Relaxed structures from a DFT study of an adlayer of atomic I on Mo/Si-terminated tetragonal MoSi2(110)

They can include metastable forms and reference structures, such as a clean host or a free molecule. Learned potentials proposed many of the starting structures, and made any amorphous part.

A slab (I8Mo28Si56), relaxed in rev-vdW-DF2 with the first 42 atoms held:
92
Lattice="12.0174 0 0 -6.0044 10.4182 0 0 0 22.5" pbc="T T F"
Si 10.746 0.245 6
Mo 8.155 0.744 6
Si 5.564 1.243 6
Si 3.021 1.733 6
Mo 0.43 2.232 6
Si 9.857 2.732 6
Si 7.314 3.222 6
Mo 4.723 3.721 6
Si 2.132 4.22 6
Si -0.411 4.71 6
Mo -3.002 5.209 6
Si 6.424 5.708 6
Si 3.881 6.198 6
Mo 1.29 6.697 6
Si -1.301 7.197 6
Si -3.844 7.686 6
Mo 5.583 8.186 6
Si 2.992 8.685 6
Si 0.449 9.175 6
Mo -2.142 9.674 6
Si -4.733 10.173 6
Mo 0 0 8.274
Si 9.426 0.499 8.274
Si 6.884 0.989 8.274
Mo 4.293 1.488 8.274
Si 1.702 1.988 8.274
Si -0.841 2.477 8.274
Mo 8.585 2.977 8.274
Si 5.994 3.476 8.274
Si 3.451 3.966 8.274
Mo 0.86 4.465 8.274
Si -1.731 4.964 8.274
Si 7.744 5.454 8.274
Mo 5.153 5.953 8.274
Si 2.562 6.452 8.274
Si 0.019 6.942 8.274
Mo -2.572 7.441 8.274
Si 6.854 7.941 8.274
Si 4.312 8.431 8.274
Mo 1.721 8.93 8.274
Si -0.871 9.429 8.274
Si -3.413 9.919 8.274
Mo 8.154 0.743 10.541
Mo 0.422 2.233 10.535
Mo 4.728 3.718 10.524
Si -0.376 4.705 10.489
Si 6.391 5.712 10.489
Mo 1.286 6.699 10.523
Mo 5.591 8.185 10.534
Mo -2.141 9.675 10.541
Si 10.749 0.243 10.553
Si 5.568 1.236 10.569
Si 3.018 1.731 10.562
Si 9.852 2.718 10.593
Si 7.325 3.204 10.589
Si 2.144 4.215 10.553
Mo -3.001 5.21 10.566
Si 3.87 6.203 10.554
Si -1.311 7.214 10.591
Si -3.838 7.7 10.593
Si 2.996 8.686 10.561
Si 0.446 9.181 10.569
Si -4.735 10.174 10.552
Si -1.563 4.929 12.641
Si 7.578 5.487 12.64
Si 9.446 0.478 12.77
Mo 4.264 1.504 12.764
Si 1.675 2.01 12.816
Mo 8.589 3.018 12.847
Si 5.963 3.457 12.804
Si 3.46 3.97 12.79
Mo 0.881 4.472 12.763
Mo 5.135 5.946 12.764
Si 2.555 6.448 12.79
Si 0.052 6.96 12.805
Mo -2.575 7.399 12.847
Si 4.338 8.406 12.817
Mo 1.751 8.912 12.762
Si -3.432 9.938 12.77
Mo -6.004 10.417 12.794
Si 6.856 0.956 12.917
Si -0.824 2.456 12.854
Si 6.839 7.961 12.852
Si -0.842 9.46 12.916
I 9.015 5.205 14.935
I 7.853 1.841 15.373
I -1.834 8.57 15.376
I 3.87 1.893 15.49
I 0.868 4.571 15.525
I 5.146 5.838 15.525
I 2.145 8.518 15.489
I 12.016 0 15.55

A slab (I8Mo28Si56), relaxed in rev-vdW-DF2 with the first 42 atoms held:
92
Lattice="12.0174 0 0 -6.0044 10.4182 0 0 0 22.5" pbc="T T F"
Si 10.746 0.245 6
Mo 8.155 0.744 6
Si 5.564 1.243 6
Si 3.021 1.733 6
Mo 0.43 2.232 6
Si 9.857 2.732 6
Si 7.314 3.222 6
Mo 4.723 3.721 6
Si 2.132 4.22 6
Si -0.411 4.71 6
Mo -3.002 5.209 6
Si 6.424 5.708 6
Si 3.881 6.198 6
Mo 1.29 6.697 6
Si -1.301 7.197 6
Si -3.844 7.686 6
Mo 5.583 8.186 6
Si 2.992 8.685 6
Si 0.449 9.175 6
Mo -2.142 9.674 6
Si -4.733 10.173 6
Mo 0 0 8.274
Si 9.426 0.499 8.274
Si 6.884 0.989 8.274
Mo 4.293 1.488 8.274
Si 1.702 1.988 8.274
Si -0.841 2.477 8.274
Mo 8.585 2.977 8.274
Si 5.994 3.476 8.274
Si 3.451 3.966 8.274
Mo 0.86 4.465 8.274
Si -1.731 4.964 8.274
Si 7.744 5.454 8.274
Mo 5.153 5.953 8.274
Si 2.562 6.452 8.274
Si 0.019 6.942 8.274
Mo -2.572 7.441 8.274
Si 6.854 7.941 8.274
Si 4.312 8.431 8.274
Mo 1.721 8.93 8.274
Si -0.871 9.429 8.274
Si -3.413 9.919 8.274
Mo 0.428 2.238 10.536
Mo 4.73 3.721 10.525
Si -0.378 4.708 10.483
Mo -3.002 5.211 10.53
Si 6.392 5.711 10.483
Mo 1.284 6.698 10.524
Mo 5.587 8.181 10.535
Si 10.75 0.251 10.563
Mo 8.163 0.748 10.554
Si 5.569 1.246 10.556
Si 3.018 1.725 10.563
Si 9.848 2.727 10.595
Si 7.322 3.213 10.596
Si 2.145 4.217 10.553
Si 3.869 6.202 10.552
Si -1.308 7.206 10.595
Si -3.834 7.693 10.595
Si 2.996 8.692 10.562
Si 0.445 9.173 10.556
Mo -2.149 9.671 10.552
Si -4.736 10.168 10.563
Si -1.563 4.934 12.618
Si 7.577 5.487 12.62
Mo 0 0.001 12.792
Si 6.865 0.966 12.819
Mo 4.31 1.514 12.757
Si 1.695 2.004 12.805
Si -0.824 2.459 12.831
Mo 8.609 3.085 12.84
Si 3.486 3.97 12.779
Mo 0.89 4.461 12.769
Mo 5.125 5.959 12.767
Si 2.529 6.45 12.778
Mo -2.592 7.34 12.841
Si 6.837 7.963 12.828
Si 4.321 8.416 12.803
Mo 1.705 8.902 12.757
Si -0.855 9.449 12.811
Si 9.447 0.43 12.884
Si 5.984 3.48 12.857
Si 0.03 6.941 12.857
Si -3.433 9.989 12.89
I -3.001 5.208 14.956
I 8.46 1.615 15.279
I -2.483 8.801 15.291
I 4.442 1.999 15.514
I 1.003 4.359 15.522
I 5.018 6.067 15.52
I 1.569 8.418 15.513
I 12.002 0.008 15.568

A slab (I9Mo28Si56), relaxed in rev-vdW-DF2 with the first 42 atoms held:
93
Lattice="12.0174 0 0 -6.0044 10.4182 0 0 0 22.5" pbc="T T F"
Si 10.746 0.245 6
Mo 8.155 0.744 6
Si 5.564 1.243 6
Si 3.021 1.733 6
Mo 0.43 2.232 6
Si 9.857 2.732 6
Si 7.314 3.222 6
Mo 4.723 3.721 6
Si 2.132 4.22 6
Si -0.411 4.71 6
Mo -3.002 5.209 6
Si 6.424 5.708 6
Si 3.881 6.198 6
Mo 1.29 6.697 6
Si -1.301 7.197 6
Si -3.844 7.686 6
Mo 5.583 8.186 6
Si 2.992 8.685 6
Si 0.449 9.175 6
Mo -2.142 9.674 6
Si -4.733 10.173 6
Mo 0 0 8.274
Si 9.426 0.499 8.274
Si 6.884 0.989 8.274
Mo 4.293 1.488 8.274
Si 1.702 1.988 8.274
Si -0.841 2.477 8.274
Mo 8.585 2.977 8.274
Si 5.994 3.476 8.274
Si 3.451 3.966 8.274
Mo 0.86 4.465 8.274
Si -1.731 4.964 8.274
Si 7.744 5.454 8.274
Mo 5.153 5.953 8.274
Si 2.562 6.452 8.274
Si 0.019 6.942 8.274
Mo -2.572 7.441 8.274
Si 6.854 7.941 8.274
Si 4.312 8.431 8.274
Mo 1.721 8.93 8.274
Si -0.871 9.429 8.274
Si -3.413 9.919 8.274
Mo 8.162 0.741 10.506
Si 5.568 1.244 10.547
Si 3.035 1.73 10.545
Si 9.849 2.726 10.545
Si 7.318 3.224 10.544
Mo 4.724 3.715 10.502
Si -0.415 4.726 10.54
Mo -2.996 5.208 10.545
Si 3.873 6.201 10.549
Mo 1.289 6.712 10.497
Mo 5.582 8.181 10.527
Si 2.999 8.68 10.542
Si 10.758 0.235 10.604
Mo 0.431 2.224 10.577
Si 2.142 4.235 10.553
Si 6.438 5.703 10.566
Si -1.317 7.208 10.58
Si -3.829 7.673 10.585
Si 0.437 9.173 10.56
Mo -2.155 9.675 10.558
Si -4.755 10.158 10.59
Si 6.894 0.968 12.737
Si 6.005 3.491 12.727
Mo 0.895 4.527 12.683
Mo 5.184 5.933 12.719
Si 0.04 6.953 12.741
Si 6.861 7.914 12.748
Mo 1.691 8.937 12.727
Si 9.382 0.463 12.796
Mo 4.333 1.516 12.774
Si 1.818 2.085 12.788
Si -0.906 2.515 12.784
Mo 8.562 2.94 12.777
Si 3.485 4.03 12.839
Si -1.696 4.902 12.846
Si 7.733 5.427 12.91
Si 2.584 6.446 12.87
Mo -2.567 7.435 12.919
Si 4.224 8.35 12.868
Si -0.857 9.427 12.86
Si -3.438 9.991 12.86
Mo 5.974 10.393 12.864
I 0.571 1.71 15.164
I -1.733 5.944 15.293
I -3.309 8.891 15.328
I 4.811 9.251 15.305
I 1.981 5.046 15.386
I 5.892 5.671 15.431
I 4.608 1.725 15.488
I 8.463 2.623 15.501
I 1.04 9.01 15.451

A slab (I9Mo28Si56), relaxed in rev-vdW-DF2 with the first 42 atoms held:
93
Lattice="12.0174 0 0 -6.0044 10.4182 0 0 0 22.5" pbc="T T F"
Si 10.746 0.245 6
Mo 8.155 0.744 6
Si 5.564 1.243 6
Si 3.021 1.733 6
Mo 0.43 2.232 6
Si 9.857 2.732 6
Si 7.314 3.222 6
Mo 4.723 3.721 6
Si 2.132 4.22 6
Si -0.411 4.71 6
Mo -3.002 5.209 6
Si 6.424 5.708 6
Si 3.881 6.198 6
Mo 1.29 6.697 6
Si -1.301 7.197 6
Si -3.844 7.686 6
Mo 5.583 8.186 6
Si 2.992 8.685 6
Si 0.449 9.175 6
Mo -2.142 9.674 6
Si -4.733 10.173 6
Mo 0 0 8.274
Si 9.426 0.499 8.274
Si 6.884 0.989 8.274
Mo 4.293 1.488 8.274
Si 1.702 1.988 8.274
Si -0.841 2.477 8.274
Mo 8.585 2.977 8.274
Si 5.994 3.476 8.274
Si 3.451 3.966 8.274
Mo 0.86 4.465 8.274
Si -1.731 4.964 8.274
Si 7.744 5.454 8.274
Mo 5.153 5.953 8.274
Si 2.562 6.452 8.274
Si 0.019 6.942 8.274
Mo -2.572 7.441 8.274
Si 6.854 7.941 8.274
Si 4.312 8.431 8.274
Mo 1.721 8.93 8.274
Si -0.871 9.429 8.274
Si -3.413 9.919 8.274
Mo 8.153 0.75 10.502
Si 5.559 1.241 10.544
Si 3.029 1.738 10.544
Si 9.842 2.735 10.545
Si 7.31 3.22 10.547
Mo 4.715 3.724 10.506
Si 3.874 6.203 10.541
Mo 1.292 6.702 10.526
Mo 5.584 8.171 10.497
Si 3.001 8.682 10.549
Mo -2.148 9.675 10.545
Si -4.73 10.157 10.54
Si 10.736 0.23 10.553
Mo 0.429 2.24 10.577
Si 2.119 4.23 10.604
Si -0.389 4.725 10.59
Mo -2.989 5.208 10.558
Si 6.436 5.71 10.56
Si -1.315 7.21 10.585
Si -3.828 7.676 10.58
Si 0.435 9.18 10.566
Si 6.873 0.974 12.727
Si 5.983 3.497 12.737
Mo 5.182 5.947 12.727
Si 0.012 6.97 12.748
Si 6.834 7.931 12.741
Mo 1.69 8.951 12.719
Mo 5.978 10.356 12.683
Si 9.393 0.434 12.839
Mo 4.315 1.525 12.776
Si 1.768 1.951 12.782
Si -0.958 2.381 12.788
Mo 8.544 2.949 12.774
Si 3.496 4.002 12.797
Si -3.448 9.981 12.845
Mo 0.9 4.491 12.864
Si -1.706 4.892 12.861
Si 7.73 5.457 12.858
Si 2.648 6.534 12.867
Mo -2.577 7.449 12.92
Si 4.289 8.437 12.869
Si -0.86 9.457 12.912
I 0.288 2.753 15.16
I 2.063 5.632 15.305
I -1.837 5.993 15.329
I -3.41 8.941 15.293
I 0.978 9.213 15.431
I 4.891 9.837 15.387
I 4.411 1.846 15.501
I 8.269 2.741 15.488
I 5.834 5.873 15.452

A slab (I9Mo28Si56), relaxed in rev-vdW-DF2 with the first 42 atoms held:
93
Lattice="12.0174 0 0 -6.0044 10.4182 0 0 0 22.5" pbc="T T F"
Si 10.746 0.245 6
Mo 8.155 0.744 6
Si 5.564 1.243 6
Si 3.021 1.733 6
Mo 0.43 2.232 6
Si 9.857 2.732 6
Si 7.314 3.222 6
Mo 4.723 3.721 6
Si 2.132 4.22 6
Si -0.411 4.71 6
Mo -3.002 5.209 6
Si 6.424 5.708 6
Si 3.881 6.198 6
Mo 1.29 6.697 6
Si -1.301 7.197 6
Si -3.844 7.686 6
Mo 5.583 8.186 6
Si 2.992 8.685 6
Si 0.449 9.175 6
Mo -2.142 9.674 6
Si -4.733 10.173 6
Mo 0 0 8.274
Si 9.426 0.499 8.274
Si 6.884 0.989 8.274
Mo 4.293 1.488 8.274
Si 1.702 1.988 8.274
Si -0.841 2.477 8.274
Mo 8.585 2.977 8.274
Si 5.994 3.476 8.274
Si 3.451 3.966 8.274
Mo 0.86 4.465 8.274
Si -1.731 4.964 8.274
Si 7.744 5.454 8.274
Mo 5.153 5.953 8.274
Si 2.562 6.452 8.274
Si 0.019 6.942 8.274
Mo -2.572 7.441 8.274
Si 6.854 7.941 8.274
Si 4.312 8.431 8.274
Mo 1.721 8.93 8.274
Si -0.871 9.429 8.274
Si -3.413 9.919 8.274
Mo 8.162 0.746 10.511
Si 5.576 1.237 10.548
Si 3.054 1.72 10.497
Si 9.818 2.755 10.506
Mo 4.715 3.716 10.512
Mo 8.997 5.209 10.49
Si -3.834 7.681 10.548
Mo 5.571 8.192 10.525
Mo -2.144 9.677 10.518
Si 10.76 0.247 10.592
Mo 0.43 2.233 10.582
Si 7.307 3.232 10.552
Si 2.116 4.234 10.596
Si -0.426 4.739 10.638
Si 6.438 5.713 10.556
Si 3.882 6.2 10.555
Mo 1.293 6.699 10.553
Si -1.311 7.172 10.566
Si 2.998 8.684 10.564
Si 0.444 9.164 10.55
Si -4.736 10.154 10.597
Si 1.873 1.931 12.648
Si -1.022 2.705 12.644
Mo 5.213 5.944 12.74
Mo -2.595 7.457 12.747
Si 6.871 7.956 12.725
Mo -0.01 0.039 12.837
Si 9.411 0.46 12.792
Si 6.895 0.978 12.763
Mo 4.325 1.491 12.769
Mo 8.543 2.943 12.768
Si 5.989 3.491 12.752
Si 3.503 3.997 12.806
Si 7.843 5.428 12.831
Si -0.059 6.898 12.78
Mo 1.682 8.939 12.757
Si -0.877 9.444 12.766
Mo 0.896 4.424 12.871
Si 2.636 6.497 12.883
Si 4.289 8.405 12.892
Si -3.415 9.89 12.967
Si -1.772 5.077 13.571
I 0.441 2.225 14.93
I 2.029 5.462 15.318
I 8.196 2.358 15.434
I 5.914 5.639 15.441
I -3.026 8.449 15.368
I 5.125 9.377 15.369
I 4.402 1.668 15.502
I 1.193 9.059 15.474
I -1.61 5.153 16.16

A slab (I10Mo28Si56), relaxed in rev-vdW-DF2 with the first 42 atoms held:
94
Lattice="12.0174 0 0 -6.0044 10.4182 0 0 0 22.5" pbc="T T F"
Si 10.746 0.245 6
Mo 8.155 0.744 6
Si 5.564 1.243 6
Si 3.021 1.733 6
Mo 0.43 2.232 6
Si 9.857 2.732 6
Si 7.314 3.222 6
Mo 4.723 3.721 6
Si 2.132 4.22 6
Si -0.411 4.71 6
Mo -3.002 5.209 6
Si 6.424 5.708 6
Si 3.881 6.198 6
Mo 1.29 6.697 6
Si -1.301 7.197 6
Si -3.844 7.686 6
Mo 5.583 8.186 6
Si 2.992 8.685 6
Si 0.449 9.175 6
Mo -2.142 9.674 6
Si -4.733 10.173 6
Mo 0 0 8.274
Si 9.426 0.499 8.274
Si 6.884 0.989 8.274
Mo 4.293 1.488 8.274
Si 1.702 1.988 8.274
Si -0.841 2.477 8.274
Mo 8.585 2.977 8.274
Si 5.994 3.476 8.274
Si 3.451 3.966 8.274
Mo 0.86 4.465 8.274
Si -1.731 4.964 8.274
Si 7.744 5.454 8.274
Mo 5.153 5.953 8.274
Si 2.562 6.452 8.274
Si 0.019 6.942 8.274
Mo -2.572 7.441 8.274
Si 6.854 7.941 8.274
Si 4.312 8.431 8.274
Mo 1.721 8.93 8.274
Si -0.871 9.429 8.274
Si -3.413 9.919 8.274
Si 10.722 0.238 10.549
Mo 8.148 0.765 10.539
Mo 0.432 2.232 10.53
Si 7.341 3.238 10.544
Mo 4.718 3.732 10.53
Si 6.382 5.689 10.487
Mo 1.285 6.692 10.526
Mo 5.56 8.168 10.509
Si 3.011 8.678 10.537
Si 0.5 9.163 10.477
Si -4.803 10.171 10.503
Si 5.57 1.25 10.565
Si 3.014 1.726 10.585
Si 9.855 2.736 10.588
Si 2.127 4.214 10.561
Si -0.407 4.712 10.564
Mo 9.011 5.199 10.588
Si 3.86 6.198 10.597
Si -1.296 7.195 10.589
Si -3.835 7.731 10.564
Mo -2.134 9.692 10.562
Si 7.609 6.12 12.522
Si 5.969 3.26 12.625
Si -0.673 9.436 12.597
Si -3.628 9.836 12.598
Mo 1.742 8.943 12.728
Mo 5.987 10.403 12.747
Si 9.435 0.515 12.825
Mo 4.267 1.458 12.845
Si -0.811 2.47 12.784
Si 3.431 3.987 12.81
Mo 0.879 4.46 12.77
Si 0.076 6.924 12.804
Si 4.333 8.425 12.771
Si 6.928 0.946 12.887
Si 1.701 1.984 12.889
Mo 8.58 2.914 12.855
Si -1.704 4.889 12.884
Mo 5.153 5.928 12.863
Si 2.524 6.495 12.94
Mo -2.486 7.547 12.868
Si 6.674 8.075 13.66
I 6.979 4.557 14.691
I -2.121 9.671 14.843
I 0.633 0.856 15.344
I -2.051 6.163 15.307
I 3.863 6.492 15.329
I 9.269 2.201 15.546
I 4.234 2.529 15.537
I 0.958 4.446 15.533
I 1.391 9.267 15.52
I 6.942 7.876 16.296
